Relaxed surfaces of Ba2PtH4 (Pnma)

Miller indices refer to the conventional cell with roughly a = 8.0 Å, b = 5.7 Å, c = 10.1 Å. A slab's termination, or an adsorbate's site, needn't be the most stable one. Unless it was free, the lattice is the bulk crystal's, which may come from another functional.

A (001) slab (16 Ba, 32 H and 8 Pt atoms), relaxed in r2SCAN+rVV10:
56
Lattice="5.7237 0 0 0 8.0886 0 0 0 34.372" pbc="T T F"
Ba 4.293 0.411 7.884
H 1.431 0.35 8.129
H 0.057 2.671 8.136
H 2.805 2.671 8.136
Ba 1.431 5.101 8.687
Pt 1.431 1.874 8.9
H 4.293 5.207 8.866
Pt 4.293 6.2 10.206
H 1.431 2.735 10.353
Ba 4.293 2.835 10.586
H 4.293 7.704 10.972
H 2.897 5.432 11.091
H 5.689 5.432 11.091
Ba 1.431 7.879 11.234
Ba 1.431 3.852 12.986
H 2.907 1.425 13.051
H 5.679 1.425 13.051
H 4.293 3.676 13.297
Ba 4.293 6.853 13.655
Pt 4.293 2.121 13.956
H 1.431 7.008 14.014
H 4.293 1.087 15.285
Pt 1.431 5.988 15.353
Ba 1.431 1.253 15.635
H 1.431 4.439 16.026
Ba 4.293 4.249 16.342
H 0.041 6.68 16.254
H 2.821 6.68 16.254
Ba 4.293 0.205 18.03
H 0.041 2.636 18.118
H 2.821 2.636 18.118
H 1.431 0.395 18.346
Ba 1.431 5.298 18.737
Pt 1.431 1.944 19.019
H 4.293 5.132 19.087
H 1.431 2.964 20.358
Pt 4.293 6.165 20.416
Ba 4.293 2.809 20.717
H 4.293 7.72 21.075
H 2.907 5.47 21.321
H 5.679 5.47 21.321
Ba 1.431 7.896 21.387
Ba 1.431 3.835 23.138
H 2.897 1.388 23.281
H 5.689 1.388 23.281
H 4.293 3.66 23.4
Ba 4.293 6.879 23.786
H 1.431 6.779 24.019
Pt 4.293 2.156 24.166
H 4.293 1.163 25.506
Pt 1.431 5.918 25.472
Ba 1.431 1.057 25.685
H 1.431 4.394 26.243
H 0.057 6.716 26.236
H 2.805 6.716 26.236
Ba 4.293 4.455 26.488

A (100) slab (16 Ba, 32 H and 8 Pt atoms), relaxed in r2SCAN+rVV10 with the first 25 atoms held:
56
Lattice="5.7237 0 0 0 10.1306 0 0 0 31.2713" pbc="T T F"
H 2.903 3.454 12.281
H 5.682 3.454 12.281
Pt 1.431 9.423 12.791
Pt 4.293 4.358 12.972
H 0.041 8.519 13.482
H 2.82 8.519 13.482
Ba 4.293 0.978 13.65
H 1.431 0.626 13.819
H 4.293 3.698 14.525
Ba 1.431 3.377 14.715
Ba 4.293 6.753 15.093
H 1.431 6.433 15.283
H 4.293 9.504 15.989
Ba 1.431 9.153 16.157
H 2.903 1.612 16.326
H 5.682 1.612 16.326
Pt 1.431 5.773 16.835
Pt 4.293 0.707 17.017
H 0.041 6.677 17.526
H 2.82 6.677 17.526
Ba 4.293 4.087 17.695
H 1.431 4.439 17.863
H 4.293 1.368 18.569
Ba 1.431 1.688 18.759
Ba 4.293 8.443 19.137
H 4.293 9.769 7.535
Ba 1.431 9.004 7.836
H 0.186 1.028 8.55
H 2.675 1.028 8.55
Pt 4.293 0.679 8.826
H 3.054 6.55 9.177
H 5.531 6.55 9.177
Pt 1.431 6.232 9.319
Ba 4.293 4.167 9.514
H 1.431 4.429 9.643
H 4.293 1.443 10.334
Ba 1.431 1.737 10.72
Ba 4.293 8.401 10.893
H 1.431 8.8 11.234
H 4.293 5.665 11.906
Ba 1.431 6.041 12.189
H 1.431 8.752 19.334
H 4.293 5.666 20.162
Ba 1.431 6.081 20.259
H 2.899 3.411 20.49
H 5.687 3.411 20.49
Pt 1.431 9.462 20.852
Pt 4.293 4.309 21.17
H 0.005 8.488 21.484
H 2.857 8.488 21.484
Ba 4.293 0.883 21.645
H 1.431 0.601 21.966
H 4.293 3.557 22.678
Ba 1.431 3.446 22.85
H 1.431 6.017 23.132
Ba 4.293 6.814 23.119

A (210) slab (32 Ba, 64 H and 16 Pt atoms), relaxed in r2SCAN+rVV10:
112
Lattice="10.1306 0 0 0 14.0168 0 0 0 28.8915" pbc="T T F"
H 0.28 2.631 8.134
H 4.785 9.639 8.134
H 3.882 0.208 8.632
Ba 6.556 6.068 8.621
H 1.183 7.216 8.632
Ba 8.64 13.076 8.621
H 8.066 3.619 8.974
H 3.682 5.471 9.011
H 7.13 10.627 8.974
H 1.383 12.479 9.011
Pt 9.189 2.156 9.158
Pt 6.007 9.164 9.158
Ba 5.748 1.89 9.405
Ba 9.448 8.898 9.405
Ba 1.035 4.853 9.689
Ba 4.03 11.861 9.689
H 3.428 3.176 10.238
H 1.637 10.184 10.238
Ba 1.763 0.961 10.309
H 8.262 1.319 10.253
Pt 4.386 4.727 10.329
Ba 3.302 7.97 10.309
H 6.934 8.328 10.253
Pt 0.679 11.735 10.329
H 8.594 6.198 10.617
H 6.601 13.207 10.617
H 4.349 0.396 11.304
H 5.615 4.103 11.276
H 0.716 7.404 11.304
H 9.581 11.111 11.276
H 3.369 5.479 11.59
H 1.696 12.488 11.59
Ba 8.33 3.614 11.843
Ba 6.866 10.622 11.843
Pt 9.441 6.895 12.068
Pt 5.755 13.904 12.068
H 1.334 3.253 12.217
H 3.731 10.262 12.217
H 6.546 1.473 12.306
H 8.65 8.482 12.306
Ba 6.024 6.612 12.596
Ba 9.172 13.62 12.596
Ba 4.027 2.728 13.076
Ba 1.038 9.736 13.076
H 1.607 0.864 13.217
H 3.458 7.872 13.217
H 8.682 6.039 13.311
H 6.514 13.047 13.311
Pt 0.687 2.384 13.505
Pt 4.379 9.392 13.505
Ba 1.691 5.729 13.761
Ba 3.374 12.737 13.761
H 6.666 3.874 14.039
H 8.53 10.882 14.039
H 9.509 1.798 14.393
H 5.687 8.807 14.393
H 4.444 5.21 14.498
H 0.621 12.219 14.498
H 1.601 3.135 14.852
H 3.465 10.143 14.852
Ba 6.756 1.279 15.131
Ba 8.439 8.288 15.131
Pt 5.752 4.624 15.386
Pt 9.444 11.633 15.386
H 3.617 0.97 15.58
H 1.448 7.978 15.58
H 6.673 6.145 15.674
H 8.523 13.153 15.674
Ba 9.093 4.281 15.816
Ba 6.103 11.289 15.816
Ba 0.958 0.397 16.295
Ba 4.107 7.405 16.295
H 1.48 5.535 16.586
H 3.585 12.544 16.586
H 6.399 3.755 16.674
H 8.797 10.764 16.674
Pt 4.376 0.113 16.823
Pt 0.689 7.121 16.823
Ba 3.264 3.394 17.048
Ba 1.801 10.403 17.048
H 8.435 1.529 17.302
H 6.761 8.537 17.302
H 0.55 2.906 17.615
H 9.415 6.613 17.587
H 4.516 9.914 17.615
H 5.781 13.621 17.587
H 3.529 0.81 18.274
H 1.536 7.818 18.274
Pt 9.451 2.282 18.563
H 3.196 5.689 18.638
Ba 6.829 6.047 18.583
Pt 5.744 9.29 18.563
H 1.869 12.698 18.638
Ba 8.367 13.056 18.583
H 8.494 3.833 18.654
H 6.702 10.841 18.654
Ba 6.101 2.155 19.203
Ba 9.095 9.164 19.203
Ba 0.682 5.119 19.486
Ba 4.383 12.127 19.486
Pt 4.124 4.853 19.733
Pt 0.941 11.861 19.733
H 8.747 1.538 19.88
H 3.001 3.39 19.917
H 6.448 8.546 19.88
H 2.065 10.398 19.917
Ba 1.491 0.941 20.27
H 8.947 6.801 20.26
Ba 3.574 7.949 20.27
H 6.249 13.809 20.26
H 5.346 4.378 20.757
H 9.85 11.386 20.757

A (110) slab (24 Ba, 48 H and 12 Pt atoms), relaxed in r2SCAN+rVV10:
84
Lattice="9.9089 0 0 0 10.1306 0 0 0 29.7119" pbc="T T F"
Ba 6.586 6.087 8.436
H 4.307 8.72 8.361
Pt 5.917 9.06 8.481
H 7.556 9.328 8.462
H 1.604 9.168 8.6
H 9.327 6.709 8.82
Ba 2.164 6.636 8.851
H 2.903 3.686 9.187
Ba 7.573 1.74 9.305
H 5.585 3.579 9.366
Ba 3.199 0.862 9.488
H 0.382 1.476 9.507
H 8.392 4.363 9.801
Pt 4.135 4.382 10.096
Pt 9.137 5.798 10.327
Ba 9.729 9.107 10.524
H 4.973 5.711 10.695
H 7.733 6.644 11.002
H 2.767 8.404 11.062
H 0.565 6.392 11.183
Ba 0.991 3.376 11.33
Ba 5.586 8.438 11.405
H 6.076 1.382 11.577
H 3.882 3.462 11.596
H 8.666 1.694 11.754
H 1.713 0.604 11.884
Ba 6.797 4.11 12.157
Pt 7.349 0.724 12.465
Pt 2.53 9.424 12.534
Ba 3.088 6.022 12.927
H 8.171 9.5 13.036
H 1.166 8.551 13.303
H 6.104 6.693 13.431
H 3.765 8.793 13.505
Ba 8.944 6.755 13.588
Ba 4.251 1.693 13.757
H 9.395 3.7 13.87
H 7.104 1.568 14.019
H 2.101 3.435 13.984
Ba 0.188 0.975 14.355
H 4.985 4.465 14.353
Pt 0.767 4.335 14.764
Pt 5.836 5.796 14.948
H 1.618 5.666 15.359
Ba 6.415 9.155 15.357
H 4.501 6.695 15.728
H 9.408 8.563 15.693
H 7.117 6.431 15.842
Ba 2.352 8.438 15.955
Ba 7.568 3.375 16.124
H 2.837 1.338 16.207
H 0.499 3.438 16.281
H 5.437 1.579 16.409
H 8.341 0.63 16.676
Ba 3.515 4.109 16.785
Pt 4.073 0.706 17.178
Pt 9.163 9.407 17.247
Ba 9.715 6.021 17.555
H 4.89 9.527 17.828
H 7.846 8.437 17.958
H 2.72 6.668 18.115
H 0.527 8.749 18.135
Ba 1.017 1.692 18.307
Ba 5.612 6.755 18.382
H 6.038 3.739 18.528
H 3.836 1.727 18.65
H 8.779 3.487 18.71
H 1.629 4.419 19.017
Ba 6.783 1.023 19.188
Pt 7.375 4.333 19.385
Pt 2.467 5.749 19.615
H 8.12 5.768 19.91
H 6.221 8.655 20.205
Ba 3.404 9.269 20.224
H 1.018 6.552 20.346
Ba 8.939 8.391 20.407
H 3.699 6.445 20.525
H 7.185 3.422 20.892
Ba 4.439 3.495 20.86
H 4.998 0.962 21.112
H 8.956 0.802 21.25
Pt 0.686 1.07 21.231
Ba 0.016 4.043 21.276
H 2.295 1.411 21.351
